Relaxed crystal structures

TiNbAl2 (P4/mmm), relaxed in r2SCAN:
{"group": "P4/mmm", "cell": {"a": 3.984, "c": 4.102}, "sites": [["Ti", "1a", 0, 0, 0], ["Nb", "1c", 0.5, 0.5, 0], ["Al", "2e", 0, 0.5, 0.5]]}

ScTiSi2 (P21/m), relaxed in r2SCAN:
{"group": "P2_1/m", "cell": {"a": 6.948, "b": 3.632, "c": 5.176, "beta": 88.13}, "sites": [["Ti", "2e", 0.1773, 0.25, 0.1162], ["Sc", "2e", 0.6812, 0.25, 0.3694], ["Si", "2e", 0.0332, 0.25, 0.6472], ["Si", "2e", 0.5479, 0.25, 0.8611]]}

TiBeSi2 (P4/nmm), relaxed in r2SCAN:
{"group": "P4/nmm", "origin": 2, "cell": {"a": 3.54, "c": 8.087}, "sites": [["Si", "2a", 0.75, 0.25, 0], ["Be", "2b", 0.75, 0.25, 0.5], ["Ti", "2c", 0.25, 0.25, 0.2444], ["Si", "2c", 0.25, 0.25, 0.6818]]}

Sc2TiSi (I-4), relaxed in r2SCAN:
{"group": "I-4", "cell": {"a": 10.857, "c": 5.379}, "sites": [["Ti", "8g", 0.0755, 0.1, 0.2618], ["Sc", "8g", 0.3592, 0.0287, 0.9781], ["Sc", "8g", 0.1694, 0.2101, 0.7611], ["Si", "8g", 0.2901, 0.0416, 0.4751]]}

TiBe2Si (R-3m), relaxed in r2SCAN:
{"group": "R-3m", "cell": {"a": 4.59, "c": 22.182}, "sites": [["Ti", "3a", 0, 0, 0], ["Ti", "6c", 0, 0, 0.145], ["Si", "3b", 0, 0, 0.5], ["Si", "6c", 0, 0, 0.3355], ["Be", "18h", 0.5065, 0.4935, 0.0838]]}

TiBeSi2 (I4/mmm), relaxed in r2SCAN:
{"group": "I4/mmm", "cell": {"a": 3.492, "c": 17.083}, "sites": [["Si", "4c", 0, 0.5, 0], ["Be", "4d", 0, 0.5, 0.25], ["Ti", "4e", 0, 0, 0.1251], ["Si", "4e", 0, 0, 0.3383]]}
